Relaxed structures: Sr2NiH5

Films of Sr2NiH5 with (100) faces were cut to different thicknesses. Each has the bulk's composition, and bare surfaces. Indices refer to the conventional cell of the ordered crystal (I4mm). The in-plane lattice was held at the bulk's, and all atoms relaxed.

Sr2NiH5 (I4mm), relaxed in r2SCAN+rVV10:
{"group": "I4mm", "cell": {"a": 5.207, "c": 7.476}, "sites": [["H", "2a", 0, 0, 0.9834], ["H", "8c", 0.2149, 0.2149, 0.7435], ["Ni", "2a", 0, 0, 0.7637], ["Sr", "4b", 0, 0.5, 0.0013]]}

The (100) surface of Sr2NiH5 (I4mm), 5.2 Å film, relaxed in r2SCAN:
16
Lattice="5.2336 0 0 0 7.5075 0 0 0 17.8205" pbc="T T F"
H 1.49 1.748 6.68
H 3.744 1.748 6.68
Sr 0 3.618 7.524
H 2.617 3.631 7.642
Sr 0 0.158 7.729
Ni 2.617 1.988 7.788
H 1.48 1.901 8.918
H 3.753 1.901 8.918
H 1.137 5.655 8.902
H 4.097 5.655 8.902
Ni 0 5.742 10.033
Sr 2.617 3.912 10.092
H 0 7.385 10.179
Sr 2.617 7.372 10.296
H 1.127 5.502 11.141
H 4.106 5.502 11.141

The (100) surface of Sr2NiH5 (I4mm), 5.2 Å film, relaxed in PBEsol:
16
Lattice="5.1708 0 0 0 7.4566 0 0 0 17.8205" pbc="T T F"
H 1.474 1.743 6.687
H 3.697 1.743 6.687
Sr 0 3.592 7.55
Sr 0 0.15 7.722
H 2.585 3.617 7.67
Ni 2.585 1.979 7.809
H 1.439 1.879 8.931
H 3.732 1.879 8.931
H 1.146 5.607 8.889
H 4.024 5.607 8.889
Ni 0 5.708 10.012
Sr 2.585 3.878 10.098
H 0 7.345 10.151
Sr 2.585 7.32 10.27
H 1.111 5.471 11.134
H 4.059 5.471 11.134

The (100) surface of Sr2NiH5 (I4mm), 5.2 Å film, relaxed in r2SCAN+rVV10:
16
Lattice="5.2065 0 0 0 7.4754 0 0 0 17.8205" pbc="T T F"
H 1.485 1.745 6.675
H 3.722 1.745 6.675
Sr 0 3.615 7.517
Sr 0 0.144 7.712
H 2.603 3.622 7.654
Ni 2.603 1.978 7.786
H 1.468 1.887 8.912
H 3.738 1.887 8.912
H 1.135 5.625 8.909
H 4.071 5.625 8.909
Ni 0 5.716 10.035
Sr 2.603 3.882 10.109
H 0 7.36 10.167
Sr 2.603 7.353 10.304
H 1.119 5.483 11.145
H 4.088 5.483 11.145

The (100) surface of Sr2NiH5 (I4mm), 7.8 Å film, relaxed in r2SCAN:
24
Lattice="5.2336 0 0 0 7.5075 0 0 0 20.4059" pbc="T T F"
H 1.514 1.741 6.623
H 3.719 1.741 6.623
Sr 0 3.647 7.611
H 2.617 3.629 7.609
Sr 0 0.081 7.684
Ni 2.617 1.979 7.7
H 1.5 1.88 8.801
H 3.734 1.88 8.801
H 1.124 5.612 9.029
H 4.11 5.612 9.029
Sr 2.617 3.866 10.203
Ni 0 5.755 10.203
H 0 7.395 10.203
Sr 2.617 7.495 10.203
H 1.124 5.612 11.377
H 4.11 5.612 11.377
H 1.5 1.88 11.605
H 3.734 1.88 11.605
Sr 0 0.081 12.722
Ni 2.617 1.979 12.706
Sr 0 3.647 12.795
H 2.617 3.629 12.797
H 1.514 1.741 13.783
H 3.719 1.741 13.783

The (100) surface of Sr2NiH5 (I4mm), 7.8 Å film, relaxed in PBEsol:
24
Lattice="5.1708 0 0 0 7.4566 0 0 0 20.4059" pbc="T T F"
H 1.495 1.729 6.639
H 3.676 1.729 6.639
H 2.585 3.615 7.634
Sr 0 0.082 7.714
Ni 2.585 1.97 7.728
Sr 0 3.615 7.654
H 1.463 1.864 8.831
H 3.708 1.864 8.831
H 1.123 5.571 9.032
H 4.048 5.571 9.032
Sr 2.585 3.829 10.203
Ni 0 5.719 10.203
H 0 7.36 10.203
Sr 2.585 7.441 10.203
H 1.123 5.571 11.374
H 4.048 5.571 11.374
H 1.463 1.864 11.575
H 3.708 1.864 11.575
Sr 0 0.082 12.692
Ni 2.585 1.97 12.678
Sr 0 3.615 12.752
H 2.585 3.615 12.772
H 1.495 1.729 13.767
H 3.676 1.729 13.767

The (100) surface of Sr2NiH5 (I4mm), 7.8 Å film, relaxed in r2SCAN+rVV10:
24
Lattice="5.2065 0 0 0 7.4754 0 0 0 20.4059" pbc="T T F"
H 1.507 1.735 6.626
H 3.7 1.735 6.626
Sr 0 3.638 7.603
H 2.603 3.62 7.617
Sr 0 0.072 7.679
Ni 2.603 1.969 7.707
H 1.484 1.871 8.808
H 3.723 1.871 8.808
H 1.122 5.586 9.032
H 4.085 5.586 9.032
Sr 2.603 3.842 10.203
Ni 0 5.728 10.203
H 0 7.369 10.203
Sr 2.603 7.465 10.203
H 1.122 5.586 11.374
H 4.085 5.586 11.374
H 1.484 1.871 11.598
H 3.723 1.871 11.598
Sr 0 0.072 12.727
Ni 2.603 1.969 12.699
Sr 0 3.638 12.803
H 2.603 3.62 12.789
H 1.507 1.735 13.78
H 3.7 1.735 13.78

The (100) surface of Sr2NiH5 (I4mm), 10.3 Å film, relaxed in r2SCAN:
32
Lattice="5.2336 0 0 0 7.5075 0 0 0 22.9913" pbc="T T F"
H 1.509 1.747 6.599
H 3.725 1.747 6.599
Sr 0 3.628 7.58
H 2.617 3.631 7.607
Sr 0 0.103 7.669
Ni 2.617 1.978 7.685
H 1.493 1.872 8.791
H 3.74 1.872 8.791
H 1.125 5.607 8.97
H 4.108 5.607 8.97
Ni 0 5.744 10.108
H 0 7.386 10.149
Sr 2.617 3.804 10.196
Sr 2.617 0.015 10.268
H 1.117 5.586 11.255
H 4.117 5.586 11.255
H 1.5 1.833 11.737
H 3.733 1.833 11.737
Sr 0 3.769 12.724
Sr 0 0.05 12.795
H 2.617 3.632 12.843
Ni 2.617 1.99 12.884
H 1.491 1.853 14.021
H 3.742 1.853 14.021
H 1.124 5.626 14.201
H 4.11 5.626 14.201
Sr 2.617 3.856 15.323
Ni 0 5.732 15.307
H 0 7.384 15.384
Sr 2.617 7.382 15.412
H 1.108 5.501 16.392
H 4.126 5.501 16.392

The (100) surface of Sr2NiH5 (I4mm), 10.3 Å film, relaxed in PBEsol:
32
Lattice="5.1708 0 0 0 7.4566 0 0 0 22.9913" pbc="T T F"
H 1.488 1.74 6.633
H 3.683 1.74 6.633
Sr 0 3.595 7.645
Sr 0 0.107 7.713
Ni 2.585 1.97 7.731
H 2.585 3.618 7.658
H 1.456 1.854 8.839
H 3.715 1.854 8.839
H 1.13 5.564 8.986
H 4.041 5.564 8.986
Ni 0 5.708 10.116
Sr 2.585 3.766 10.222
H 0 7.35 10.162
Sr 2.585 0.009 10.285
H 1.112 5.548 11.267
H 4.059 5.548 11.267
H 1.474 1.82 11.725
H 3.697 1.82 11.725
Sr 0 3.737 12.707
Sr 0 0.038 12.77
H 2.585 3.622 12.83
Ni 2.585 1.979 12.875
H 1.456 1.835 14.006
H 3.715 1.835 14.006
H 1.13 5.582 14.152
H 4.041 5.582 14.152
Sr 2.585 3.835 15.278
Ni 0 5.698 15.26
H 0 7.346 15.333
Sr 2.585 7.323 15.347
H 1.098 5.468 16.358
H 4.073 5.468 16.358

The (100) surface of Sr2NiH5 (I4mm), 10.3 Å film, relaxed in r2SCAN+rVV10:
32
Lattice="5.2065 0 0 0 7.4754 0 0 0 22.9913" pbc="T T F"
H 1.506 1.741 6.612
H 3.701 1.741 6.612
Sr 0 3.623 7.578
H 2.603 3.621 7.626
Sr 0 0.085 7.662
Ni 2.603 1.966 7.701
H 1.478 1.862 8.802
H 3.728 1.862 8.802
H 1.125 5.578 8.984
H 4.082 5.578 8.984
Ni 0 5.718 10.12
H 0 7.362 10.148
Sr 2.603 3.786 10.204
Sr 2.603 0.014 10.268
H 1.116 5.568 11.267
H 4.091 5.568 11.267
H 1.488 1.83 11.724
H 3.719 1.83 11.724
Sr 0 3.752 12.723
Sr 0 0.048 12.787
H 2.603 3.624 12.843
Ni 2.603 1.981 12.872
H 1.479 1.84 14.007
H 3.728 1.84 14.007
H 1.125 5.6 14.189
H 4.082 5.6 14.189
Sr 2.603 3.822 15.329
Ni 0 5.704 15.29
H 0 7.359 15.365
Sr 2.603 7.361 15.413
H 1.097 5.479 16.38
H 4.109 5.479 16.38
